Relaxed structures: P63/mmc ZrNi3(10-10) on R-3m SrCN2(01-12)

4 cells of ZrNi3(10-10) on 4 of SrCN2(01-12), with [1-213] along [20-2-1]; the film is strained by +1.1% and −3.4% in the plane and +1.1% along its normal. The learned potential PET-MAD placed the film on the substrate, for up to three pairs of terminations. DFT then relaxed up to 6 Å on each side of the interface, with the rest of the substrate held and the rest of the film rigid, and the same atoms of each slab alone.

The strained slab of P63/mmc ZrNi3(10-10) alone (72 Ni and 24 Zr atoms), relaxed in r2SCAN+rVV10:
96
Lattice="3.9522 5.533 0 -11.8565 5.533 0 0 0 25.6" pbc="T T F"
Zr 0.243 1.465 6.728
Zr -5.686 4.23 6.727
Zr -0.746 5.614 6.728
Zr -6.673 8.38 6.728
Ni -3.217 4.923 6.922
Ni 1.725 6.307 6.922
Ni -9.144 7.689 6.922
Ni -4.202 9.074 6.922
Ni -3.864 2.526 7.489
Ni -1.579 3.169 7.489
Ni 1.077 3.91 7.489
Ni -9.792 5.293 7.489
Ni -7.507 5.936 7.489
Ni -4.852 6.677 7.489
Ni -2.568 7.318 7.49
Ni -8.496 10.085 7.489
Ni -1.046 1.116 8.953
Ni -6.973 3.883 8.953
Ni -4.401 4.579 8.951
Ni -2.035 5.265 8.952
Ni 0.541 5.963 8.951
Ni -10.328 7.346 8.951
Ni -7.963 8.032 8.952
Ni -5.387 8.729 8.951
Ni -2.723 2.848 9.672
Zr -0.253 3.54 9.715
Ni 2.218 4.231 9.672
Ni -8.651 5.614 9.672
Zr -6.181 6.307 9.715
Ni -3.711 6.997 9.673
Zr -1.24 7.688 9.716
Zr -7.17 10.455 9.714
Zr -3.216 4.92 11.279
Zr 1.724 6.305 11.28
Zr -9.146 7.687 11.279
Zr -4.205 9.071 11.279
Ni 0.241 1.464 11.376
Ni -5.687 4.231 11.377
Ni -0.747 5.613 11.377
Ni -6.675 8.38 11.376
Ni -4.032 2.488 12.094
Ni -1.414 3.204 12.094
Ni 0.908 3.872 12.094
Ni -9.961 5.255 12.094
Ni -7.342 5.97 12.094
Ni -5.02 6.638 12.094
Ni -2.402 7.353 12.094
Ni -8.33 10.12 12.094
Ni -0.919 1.129 13.508
Ni -6.847 3.895 13.508
Ni -4.527 4.564 13.507
Ni -1.907 5.279 13.508
Ni 0.413 5.947 13.507
Ni -10.455 7.33 13.507
Ni -7.835 8.045 13.508
Ni -5.515 8.713 13.507
Ni -0.253 3.539 14.223
Ni -6.181 6.306 14.223
Ni -1.241 7.689 14.223
Ni -7.169 10.455 14.223
Zr -2.723 2.846 14.322
Zr 2.218 4.23 14.322
Zr -8.651 5.613 14.322
Zr -3.711 6.996 14.322
Zr 0.242 1.465 15.884
Zr -5.687 4.231 15.884
Ni -3.216 4.922 15.93
Zr -0.746 5.614 15.884
Ni 1.724 6.306 15.93
Ni -9.144 7.689 15.93
Zr -6.675 8.381 15.884
Ni -4.204 9.072 15.93
Ni -3.906 2.505 16.649
Ni -1.537 3.191 16.648
Ni 1.034 3.888 16.649
Ni -9.834 5.271 16.649
Ni -7.466 5.957 16.648
Ni -4.894 6.654 16.649
Ni -2.525 7.34 16.648
Ni -8.454 10.107 16.648
Ni -1.084 1.093 18.112
Ni -7.012 3.86 18.112
Ni -4.357 4.601 18.112
Ni -2.072 5.243 18.112
Ni 0.583 5.984 18.112
Ni -10.285 7.368 18.112
Ni -8 8.01 18.112
Ni -5.345 8.751 18.112
Ni -2.721 2.848 18.678
Ni 2.22 4.231 18.678
Ni -8.649 5.614 18.678
Ni -3.709 6.998 18.678
Zr -0.25 3.538 18.873
Zr -6.178 6.305 18.873
Zr -1.238 7.688 18.873
Zr -7.167 10.455 18.873

The interface (24 C, 48 N, 72 Ni, 24 Sr and 24 Zr atoms), relaxed in r2SCAN+rVV10:
192
Lattice="3.9522 5.533 0 -11.8565 5.533 0 0 0 44.8" pbc="T T F"
N -3.95 2.302 7.114
N 0.002 2.302 7.114
N -7.903 7.835 7.114
N -3.95 7.835 7.114
C 0.003 1.136 7.467
Sr -5.925 3.843 7.511
Sr -1.973 3.843 7.511
Sr 1.979 3.843 7.511
C -7.902 6.669 7.467
C -3.949 6.669 7.467
C 0.003 6.669 7.467
Sr -5.925 9.376 7.511
N -7.901 5.491 7.85
N -3.949 5.491 7.85
N 0.003 5.491 7.85
N -7.901 11.024 7.85
N -5.929 3.756 10.075
N -1.977 3.756 10.075
N 1.975 3.756 10.075
N -5.929 9.289 10.075
Sr -7.904 5.396 10.511
Sr -3.952 5.396 10.511
Sr 0.001 5.396 10.511
Sr -7.904 10.929 10.511
C -1.977 2.625 10.55
C -9.882 8.158 10.55
C -5.929 8.158 10.55
C -1.977 8.158 10.55
N -1.977 1.496 11.03
N -9.881 7.029 11.03
N -5.929 7.029 11.03
N -1.977 7.029 11.03
N -7.904 5.188 13.144
N -3.952 5.188 13.144
N 0 5.188 13.144
N -7.904 10.721 13.144
Sr -1.976 1.298 13.652
C -7.904 4.065 13.652
C -3.952 4.065 13.652
C 0 4.065 13.652
Sr -9.88 6.832 13.652
Sr -5.928 6.832 13.652
Sr -1.976 6.832 13.652
C -7.904 9.598 13.652
N -3.952 2.942 14.16
N 0 2.942 14.16
N -7.904 8.475 14.16
N -3.952 8.475 14.16
N -1.976 1.066 16.262
N -9.88 6.599 16.262
N -5.928 6.599 16.262
N -1.976 6.599 16.262
Sr -3.952 2.71 16.77
Sr 0 2.71 16.77
C -9.88 5.476 16.77
C -5.928 5.476 16.77
C -1.976 5.477 16.77
C 1.976 5.477 16.77
Sr -7.904 8.243 16.77
Sr -3.952 8.243 16.77
N -5.928 4.354 17.278
N -1.976 4.354 17.278
N 1.976 4.354 17.278
N -5.928 9.887 17.278
N -3.927 8.009 19.331
N -3.983 2.456 19.369
N 0.086 2.556 19.41
N -7.986 8.066 19.381
Sr -5.962 4.152 19.842
C -7.999 6.919 19.828
C -3.925 6.87 19.791
C 0.136 1.441 19.933
Sr -1.989 4.086 19.875
Sr 2.02 4.312 19.876
C -0.064 6.889 19.92
Sr -5.924 9.549 19.985
N -3.927 5.732 20.254
N -8 5.78 20.292
N 0.168 0.334 20.472
N -0.085 5.787 20.468
N -5.802 7.824 22.271
N -6.067 4.093 22.406
N 2.15 4.3 22.433
N -2.156 3.733 22.462
Sr -4.094 5.801 22.837
C -5.798 8.909 22.831
C -6.044 2.966 22.877
Sr -7.73 6.124 22.885
Sr 0.089 0.639 23.135
Sr -0.19 5.541 23.082
C 2.192 3.344 23.192
C -2.203 2.839 23.297
N -2.066 7.348 23.339
N -5.805 10.059 23.309
N -9.634 7.865 23.923
N -2.304 1.799 24.026
Ni -9.709 4.84 25.314
Ni -2.263 7.041 25.311
Ni -3.795 2.288 25.406
Ni -1.237 2.989 25.367
Ni 1.142 3.577 25.395
Ni -7.115 5.593 25.625
Ni -4.831 6.285 25.598
Ni -8.154 9.792 25.617
Ni -5.447 3.908 26.131
Zr -9.016 7.294 26.14
Ni -0.494 5.221 26.156
Zr 1.905 6.045 26.232
Ni -6.513 7.949 26.16
Ni 0.425 1.02 26.273
Zr -4.011 8.72 26.273
Zr -2.967 4.654 26.352
Zr -0.031 3.195 27.727
Zr -1.028 7.37 27.706
Zr -5.978 5.965 27.822
Zr -6.953 10.068 27.764
Ni -2.511 2.518 27.924
Ni 2.415 3.877 27.862
Ni -8.465 5.261 27.878
Ni -3.482 6.68 27.911
Ni -0.872 0.755 28.609
Ni -6.794 3.531 28.622
Ni -4.148 4.257 28.642
Ni -1.827 4.922 28.634
Ni 0.775 5.64 28.605
Ni -10.106 7.005 28.602
Ni -7.813 7.66 28.611
Ni -5.143 8.393 28.632
Ni -3.681 2.17 30.027
Ni -1.349 2.836 30.031
Ni 1.264 3.555 30.012
Ni -9.608 4.935 30.028
Ni -7.296 5.601 30.032
Ni -4.649 6.325 30.04
Ni -2.327 6.997 30.026
Ni -8.283 9.748 30.02
Ni -3.009 4.579 30.749
Ni 1.931 5.962 30.749
Ni -8.937 7.345 30.749
Ni -3.997 8.728 30.749
Zr 0.449 1.121 30.866
Zr -5.479 3.888 30.866
Zr -0.539 5.271 30.866
Zr -6.467 8.037 30.866
Zr -2.515 2.504 32.373
Zr 2.425 3.887 32.373
Zr -8.443 5.271 32.373
Zr -3.503 6.654 32.373
Ni -0.045 3.196 32.489
Ni -5.973 5.963 32.489
Ni -1.033 7.346 32.489
Ni -6.961 10.113 32.489
Ni -0.714 0.789 33.205
Ni -6.642 3.555 33.205
Ni -4.316 4.219 33.204
Ni -1.702 4.938 33.205
Ni 0.624 5.602 33.204
Ni -10.245 6.986 33.204
Ni -7.63 7.705 33.205
Ni -5.304 8.369 33.204
Ni -3.83 2.141 34.615
Ni -1.199 2.865 34.616
Ni 1.11 3.525 34.615
Ni -9.758 4.908 34.615
Ni -7.127 5.632 34.616
Ni -4.818 6.291 34.615
Ni -2.187 7.015 34.616
Ni -8.115 9.781 34.616
Ni 0.45 1.121 35.32
Ni -5.479 3.887 35.32
Ni -0.538 5.271 35.32
Ni -6.467 8.037 35.32
Zr -3.008 4.579 35.482
Zr 1.932 5.962 35.482
Zr -8.936 7.345 35.482
Zr -3.996 8.729 35.482
Zr -0.042 3.194 36.956
Zr -5.971 5.961 36.956
Zr -1.03 7.344 36.956
Zr -6.959 10.111 36.956
Ni -2.512 2.505 37.064
Ni 2.428 3.888 37.064
Ni -8.44 5.271 37.064
Ni -3.5 6.655 37.064
Ni -0.85 0.761 37.7
Ni -6.778 3.527 37.7
Ni -4.175 4.242 37.699
Ni -1.838 4.911 37.7
Ni 0.765 5.625 37.699
Ni -10.103 7.009 37.699
Ni -7.766 7.677 37.7
Ni -5.163 8.392 37.699

The strained slab of P63/mmc ZrNi3(10-10) alone (72 Ni and 24 Zr atoms), relaxed in r2SCAN+rVV10:
96
Lattice="3.9522 5.533 0 -11.8565 5.533 0 0 0 25.6" pbc="T T F"
Ni -1.234 2.871 6.65
Ni -9.739 4.92 6.65
Ni -7.162 5.638 6.65
Ni -4.798 6.303 6.65
Ni -8.15 9.788 6.65
Ni -3.811 2.153 6.65
Ni 1.13 3.537 6.65
Ni -2.222 7.021 6.65
Ni 0.442 1.129 7.178
Ni -5.486 3.896 7.178
Ni -0.546 5.279 7.177
Ni -6.474 8.045 7.176
Zr -3.016 4.587 7.497
Zr 1.924 5.971 7.497
Zr -8.944 7.354 7.497
Zr -4.004 8.737 7.497
Zr -0.052 3.204 8.872
Zr -5.98 5.971 8.872
Zr -1.04 7.354 8.872
Zr -6.968 10.12 8.872
Ni -2.522 2.512 9.091
Ni 2.418 3.896 9.091
Ni -8.45 5.279 9.091
Ni -3.51 6.662 9.091
Ni -0.867 0.767 9.811
Ni -6.795 3.533 9.811
Ni -4.178 4.258 9.811
Ni -1.855 4.917 9.811
Ni 0.763 5.641 9.811
Ni -10.106 7.024 9.811
Ni -7.783 7.683 9.811
Ni -5.166 8.408 9.811
Ni -3.689 2.179 11.199
Ni -1.356 2.846 11.199
Ni 1.252 3.562 11.199
Ni -9.617 4.945 11.199
Ni -7.284 5.613 11.199
Ni -4.677 6.328 11.199
Ni -2.344 6.996 11.199
Ni -8.272 9.763 11.199
Ni -3.016 4.587 11.93
Ni 1.924 5.97 11.93
Ni -8.945 7.354 11.93
Ni -4.004 8.737 11.93
Zr 0.442 1.13 12.047
Zr -5.486 3.896 12.047
Zr -0.546 5.279 12.047
Zr -6.474 8.046 12.047
Zr -2.522 2.513 13.554
Zr 2.418 3.896 13.554
Zr -8.45 5.279 13.554
Zr -3.51 6.662 13.554
Ni -0.052 3.205 13.669
Ni -5.98 5.971 13.669
Ni -1.04 7.355 13.669
Ni -6.968 10.121 13.669
Ni -0.721 0.797 14.385
Ni -6.649 3.564 14.385
Ni -4.324 4.228 14.385
Ni -1.709 4.947 14.385
Ni 0.617 5.611 14.385
Ni -10.252 6.994 14.385
Ni -7.637 7.713 14.385
Ni -5.312 8.377 14.385
Ni -3.837 2.15 15.796
Ni -1.206 2.874 15.797
Ni 1.103 3.533 15.796
Ni -9.765 4.916 15.796
Ni -7.135 5.64 15.797
Ni -4.825 6.3 15.796
Ni -2.194 7.023 15.797
Ni -8.123 9.79 15.797
Ni 0.442 1.129 16.501
Ni -5.486 3.896 16.501
Ni -0.546 5.279 16.501
Ni -6.474 8.046 16.501
Zr -3.015 4.587 16.663
Zr 1.925 5.971 16.663
Zr -8.944 7.354 16.663
Zr -4.003 8.737 16.663
Zr -0.049 3.203 18.137
Zr -5.978 5.969 18.137
Zr -1.037 7.353 18.137
Zr -6.966 10.119 18.137
Ni -2.519 2.513 18.245
Ni 2.421 3.897 18.245
Ni -8.447 5.28 18.245
Ni -3.507 6.663 18.245
Ni -0.857 0.769 18.88
Ni -6.785 3.536 18.88
Ni -4.182 4.251 18.88
Ni -1.845 4.919 18.88
Ni 0.758 5.634 18.88
Ni -10.11 7.017 18.88
Ni -7.773 7.686 18.88
Ni -5.17 8.4 18.88
